Relaxed structures: P4/nmm ThOS(001) on P21/m HfS3(001)

6 cells of ThOS(001) on 5 of HfS3(001), with [120] along [120]; the film is strained by +1.2% and −4.2% in the plane and +1.7% along its normal. The learned potential PET-MAD placed the film on the substrate, for up to three pairs of terminations. DFT then relaxed up to 6 Å on each side of the interface, with the rest of the substrate held and the rest of the film rigid, and the same atoms of each slab alone.

The interface (30 Hf, 48 O, 138 S and 48 Th atoms), relaxed in r2SCAN+rVV10:
264
Lattice="-7.1818 5.0957 0 -3.5909 -10.1914 0 0 0 67.2" pbc="T T F"
S -6.289 -8.275 7.413
S -9.873 -5.255 7.403
S -6.282 -5.255 7.403
S -2.692 -5.255 7.403
S -9.88 -3.179 7.413
S -6.289 -3.179 7.413
S -2.698 -3.179 7.413
S -6.282 -0.159 7.403
S -2.692 -0.159 7.403
S -6.289 1.917 7.413
Hf -4.49 -9.314 8.962
Hf -8.081 -4.219 8.962
Hf -4.49 -4.219 8.962
Hf -8.081 0.877 8.962
Hf -4.49 0.877 8.962
S -8.081 -6.766 9.863
S -4.49 -6.766 9.863
S -8.081 -1.671 9.863
S -4.49 -1.671 9.863
S -0.899 -1.671 9.863
S -9.876 -4.221 10.81
S -6.285 -4.221 10.81
S -2.694 -4.221 10.81
S -6.285 0.874 10.81
S -2.694 0.874 10.81
Hf -6.284 -6.768 11.707
Hf -2.693 -6.768 11.707
Hf -6.284 -1.672 11.707
Hf -2.693 -1.672 11.707
Hf -6.284 3.423 11.707
S -4.489 -7.812 13.253
S -8.079 -5.739 13.268
S -4.489 -5.739 13.268
S -8.079 -2.716 13.253
S -4.489 -2.716 13.253
S -8.079 -0.643 13.268
S -4.489 -0.643 13.268
S -0.898 -0.643 13.268
S -8.079 2.38 13.253
S -4.489 2.38 13.253
S -6.284 -7.094 16.326
S -2.693 -7.094 16.326
S -9.875 -4.071 16.31
S -6.284 -4.071 16.31
S -2.693 -4.071 16.31
S -6.284 -1.998 16.326
S -2.693 -1.998 16.326
S -6.284 1.025 16.31
S -2.693 1.025 16.31
S -6.284 3.098 16.326
Hf -4.489 -8.138 17.871
Hf -8.079 -3.042 17.871
Hf -4.489 -3.042 17.871
Hf -8.079 2.054 17.871
Hf -4.489 2.054 17.871
S -8.079 -5.589 18.773
S -4.489 -5.589 18.773
S -8.079 -0.493 18.773
S -4.489 -0.493 18.773
S -0.898 -0.493 18.773
S -6.284 -8.138 19.724
S -9.875 -3.043 19.724
S -6.284 -3.043 19.724
S -2.693 -3.043 19.724
S -6.284 2.053 19.724
Hf -9.875 -5.589 20.626
Hf -6.284 -5.589 20.626
Hf -2.693 -5.589 20.626
Hf -6.284 -0.494 20.626
Hf -2.693 -0.494 20.626
S -8.079 -6.633 22.171
S -4.489 -6.633 22.171
S -8.079 -4.561 22.187
S -4.489 -4.56 22.187
S -8.079 -1.538 22.171
S -4.489 -1.538 22.171
S -0.898 -1.538 22.171
S -8.079 0.535 22.187
S -4.489 0.535 22.187
S -0.898 0.535 22.187
S -6.284 -7.988 25.229
S -6.284 -5.915 25.244
S -2.693 -5.915 25.244
S -9.875 -2.892 25.229
S -6.284 -2.892 25.229
S -2.693 -2.892 25.229
S -6.284 -0.82 25.244
S -2.693 -0.819 25.244
S -6.284 2.203 25.229
S -6.284 4.276 25.244
Hf -8.079 -6.959 26.79
Hf -4.489 -6.959 26.79
Hf -8.079 -1.863 26.79
Hf -4.489 -1.863 26.79
Hf -0.898 -1.863 26.79
S -4.489 -9.505 27.664
S -8.072 -4.418 27.675
S -4.484 -4.404 27.698
S -8.082 0.678 27.703
S -4.496 0.692 27.682
S -6.292 -6.96 28.646
S -2.693 -6.955 28.638
S -6.283 -1.863 28.642
S -2.693 -1.869 28.638
S -6.275 3.232 28.646
Hf -9.878 -4.411 29.517
Hf -6.288 -4.427 29.542
Hf -2.686 0.689 29.522
Hf -2.695 -4.415 29.564
Hf -6.279 0.698 29.551
S -8.081 -3.322 30.977
S -4.476 -0.404 30.986
S -0.906 -0.36 31.05
S -4.469 -8.475 31.077
S -4.48 -5.495 31.065
S -8.1 1.761 31.072
S -8.118 -5.393 31.159
S -4.521 -3.418 31.163
S -8.045 -0.315 31.176
S -4.454 1.668 31.168
S -6.361 -6.235 34.208
S -2.786 -4.531 34.216
S -8.184 -2.84 34.241
S -4.587 -1.133 34.241
S -6.388 2.266 34.21
S -1.001 0.561 34.268
Th -3.69 -7.077 35.392
Th -9.075 -5.386 35.391
Th -5.483 -3.686 35.39
Th -1.894 -1.989 35.395
Th -7.28 -0.284 35.386
Th -3.689 1.416 35.389
O -5.486 -7.925 36.776
O -4.584 -5.381 36.755
O -7.275 -4.537 36.769
O -9.97 -3.685 36.761
O -3.687 -2.838 36.772
O -6.382 -1.985 36.755
O -9.075 -1.133 36.771
O -2.794 -0.286 36.762
O -5.487 0.567 36.77
O -8.176 1.411 36.755
O -4.584 3.111 36.75
O -7.275 3.955 36.775
Th -6.381 -6.231 38.138
Th -2.79 -4.534 38.139
Th -8.177 -2.834 38.131
Th -4.587 -1.135 38.132
Th -0.995 0.563 38.133
Th -6.381 2.261 38.138
S -3.688 -7.081 39.248
S -9.074 -5.382 39.248
S -5.483 -3.684 39.248
S -1.892 -1.985 39.248
S -7.279 -0.287 39.248
S -3.688 1.412 39.248
S -6.381 -6.231 41.139
S -2.79 -4.532 41.139
S -8.176 -2.834 41.139
S -4.585 -1.135 41.139
S -0.995 0.563 41.139
S -6.381 2.262 41.139
Th -3.689 -7.082 42.249
Th -9.075 -5.383 42.249
Th -5.484 -3.685 42.249
Th -1.893 -1.986 42.249
Th -7.28 -0.287 42.249
Th -3.689 1.411 42.249
O -5.484 -7.93 43.627
O -4.586 -5.382 43.626
O -7.28 -4.533 43.627
O -9.972 -3.684 43.626
O -3.689 -2.834 43.627
O -6.381 -1.985 43.626
O -9.075 -1.136 43.627
O -2.791 -0.287 43.626
O -5.484 0.563 43.627
O -8.177 1.412 43.626
O -4.586 3.11 43.626
O -7.28 3.96 43.627
Th -6.381 -6.231 45.005
Th -2.79 -4.533 45.005
Th -8.177 -2.834 45.005
Th -4.586 -1.135 45.005
Th -0.995 0.563 45.005
Th -6.381 2.262 45.005
S -3.688 -7.081 46.116
S -9.074 -5.382 46.116
S -5.483 -3.684 46.116
S -1.892 -1.985 46.116
S -7.279 -0.287 46.116
S -3.688 1.412 46.116
S -6.381 -6.231 48.006
S -2.79 -4.532 48.006
S -8.176 -2.834 48.006
S -4.585 -1.135 48.006
S -0.995 0.563 48.006
S -6.381 2.262 48.006
Th -3.689 -7.082 49.117
Th -9.075 -5.383 49.117
Th -5.484 -3.685 49.117
Th -1.893 -1.986 49.117
Th -7.28 -0.287 49.117
Th -3.689 1.411 49.117
O -5.484 -7.93 50.495
O -4.586 -5.382 50.494
O -7.28 -4.533 50.495
O -9.972 -3.684 50.494
O -3.689 -2.834 50.495
O -6.381 -1.985 50.494
O -9.075 -1.136 50.495
O -2.791 -0.287 50.494
O -5.484 0.563 50.495
O -8.177 1.412 50.494
O -4.586 3.11 50.494
O -7.28 3.96 50.495
Th -6.381 -6.231 51.872
Th -2.79 -4.533 51.872
Th -8.177 -2.834 51.872
Th -4.586 -1.135 51.872
Th -0.995 0.563 51.872
Th -6.381 2.262 51.872
S -3.688 -7.081 52.983
S -9.074 -5.382 52.983
S -5.483 -3.684 52.983
S -1.892 -1.985 52.983
S -7.279 -0.287 52.983
S -3.688 1.412 52.983
S -6.381 -6.231 54.874
S -2.79 -4.532 54.874
S -8.176 -2.834 54.874
S -4.585 -1.135 54.874
S -0.995 0.563 54.874
S -6.381 2.262 54.874
Th -3.689 -7.081 55.98
Th -9.075 -5.382 55.98
Th -5.484 -3.684 55.98
Th -1.893 -1.985 55.98
Th -7.28 -0.287 55.98
Th -3.689 1.412 55.98
O -4.584 -5.382 57.345
O -9.97 -3.683 57.345
O -6.379 -1.984 57.345
O -2.788 -0.286 57.345
O -8.175 1.413 57.345
O -4.584 3.111 57.345
O -5.482 -7.93 57.352
O -7.278 -4.533 57.352
O -3.687 -2.834 57.352
O -9.073 -1.136 57.352
O -5.482 0.563 57.352
O -7.278 3.96 57.352
Th -6.382 -6.233 58.705
Th -2.791 -4.534 58.705
Th -8.177 -2.836 58.705
Th -4.587 -1.137 58.705
Th -0.996 0.561 58.705
Th -6.382 2.26 58.705
S -3.692 -7.08 59.862
S -9.078 -5.382 59.862
S -5.487 -3.683 59.862
S -1.896 -1.985 59.862
S -7.282 -0.286 59.862
S -3.692 1.412 59.862

The strained slab of P4/nmm ThOS(001) alone (48 O, 48 S and 48 Th atoms), relaxed in r2SCAN+rVV10:
144
Lattice="-7.1818 5.0957 0 -3.5909 -10.1914 0 0 0 40.32" pbc="T T F"
S -6.382 -6.232 7.31
S -2.791 -4.533 7.31
S -8.177 -2.835 7.309
S -4.587 -1.136 7.31
S -0.996 0.562 7.31
S -6.382 2.261 7.31
Th -3.689 -7.082 8.488
Th -9.075 -5.383 8.489
Th -5.484 -3.684 8.489
Th -1.893 -1.986 8.489
Th -7.28 -0.288 8.488
Th -3.689 1.411 8.489
O -5.483 -7.93 9.873
O -4.586 -5.382 9.858
O -7.279 -4.533 9.873
O -9.972 -3.684 9.858
O -3.688 -2.835 9.873
O -6.381 -1.985 9.858
O -9.074 -1.136 9.873
O -2.79 -0.287 9.858
O -5.483 0.562 9.873
O -8.177 1.412 9.858
O -4.586 3.111 9.858
O -7.279 3.96 9.873
Th -6.382 -6.232 11.236
Th -2.791 -4.534 11.236
Th -8.177 -2.835 11.236
Th -4.586 -1.136 11.236
Th -0.995 0.562 11.236
Th -6.382 2.261 11.235
S -3.688 -7.081 12.347
S -9.074 -5.383 12.347
S -5.484 -3.684 12.347
S -1.893 -1.985 12.347
S -7.279 -0.287 12.347
S -3.688 1.412 12.347
S -6.381 -6.231 14.237
S -2.79 -4.533 14.237
S -8.177 -2.834 14.237
S -4.586 -1.136 14.237
S -0.995 0.563 14.237
S -6.381 2.261 14.237
Th -3.689 -7.082 15.348
Th -9.075 -5.383 15.348
Th -5.485 -3.685 15.348
Th -1.894 -1.986 15.348
Th -7.28 -0.288 15.348
Th -3.689 1.411 15.348
O -5.485 -7.93 16.726
O -4.586 -5.383 16.725
O -7.28 -4.533 16.726
O -9.973 -3.684 16.725
O -3.689 -2.835 16.726
O -6.382 -1.986 16.725
O -9.075 -1.136 16.726
O -2.791 -0.287 16.725
O -5.485 0.562 16.726
O -8.177 1.412 16.725
O -4.586 3.11 16.725
O -7.28 3.959 16.726
Th -6.381 -6.231 18.103
Th -2.791 -4.533 18.103
Th -8.177 -2.834 18.103
Th -4.586 -1.136 18.103
Th -0.995 0.563 18.103
Th -6.381 2.261 18.103
S -3.688 -7.081 19.214
S -9.074 -5.383 19.214
S -5.484 -3.684 19.214
S -1.893 -1.985 19.214
S -7.279 -0.287 19.214
S -3.688 1.412 19.214
S -6.381 -6.231 21.105
S -2.79 -4.533 21.105
S -8.177 -2.834 21.105
S -4.586 -1.136 21.105
S -0.995 0.563 21.105
S -6.381 2.261 21.105
Th -3.689 -7.082 22.216
Th -9.075 -5.383 22.216
Th -5.485 -3.685 22.216
Th -1.894 -1.986 22.216
Th -7.28 -0.288 22.216
Th -3.689 1.411 22.216
O -5.485 -7.93 23.594
O -4.586 -5.383 23.593
O -7.28 -4.533 23.594
O -9.973 -3.684 23.593
O -3.689 -2.835 23.594
O -6.382 -1.986 23.593
O -9.075 -1.136 23.594
O -2.791 -0.287 23.593
O -5.485 0.562 23.594
O -8.177 1.412 23.593
O -4.586 3.11 23.593
O -7.28 3.959 23.594
Th -6.381 -6.231 24.971
Th -2.791 -4.533 24.971
Th -8.177 -2.834 24.971
Th -4.586 -1.136 24.971
Th -0.995 0.563 24.971
Th -6.381 2.261 24.971
S -3.688 -7.081 26.082
S -9.074 -5.383 26.082
S -5.484 -3.684 26.082
S -1.893 -1.985 26.082
S -7.279 -0.287 26.082
S -3.688 1.412 26.082
S -6.381 -6.231 27.973
S -2.79 -4.533 27.973
S -8.177 -2.834 27.973
S -4.586 -1.136 27.973
S -0.995 0.563 27.973
S -6.381 2.261 27.973
Th -3.689 -7.081 29.078
Th -9.075 -5.383 29.078
Th -5.484 -3.684 29.078
Th -1.893 -1.986 29.078
Th -7.28 -0.287 29.078
Th -3.689 1.411 29.078
O -4.584 -5.382 30.443
O -9.97 -3.683 30.443
O -6.379 -1.985 30.443
O -2.788 -0.286 30.443
O -8.175 1.412 30.443
O -4.584 3.111 30.443
O -5.482 -7.93 30.451
O -7.278 -4.533 30.451
O -3.687 -2.835 30.451
O -9.073 -1.136 30.451
O -5.482 0.562 30.451
O -7.278 3.96 30.451
Th -6.382 -6.233 31.803
Th -2.791 -4.535 31.803
Th -8.178 -2.836 31.803
Th -4.587 -1.138 31.803
Th -0.996 0.561 31.803
Th -6.382 2.26 31.803
S -3.692 -7.081 32.961
S -9.078 -5.382 32.961
S -5.487 -3.684 32.961
S -1.896 -1.985 32.961
S -7.283 -0.286 32.961
S -3.692 1.412 32.961
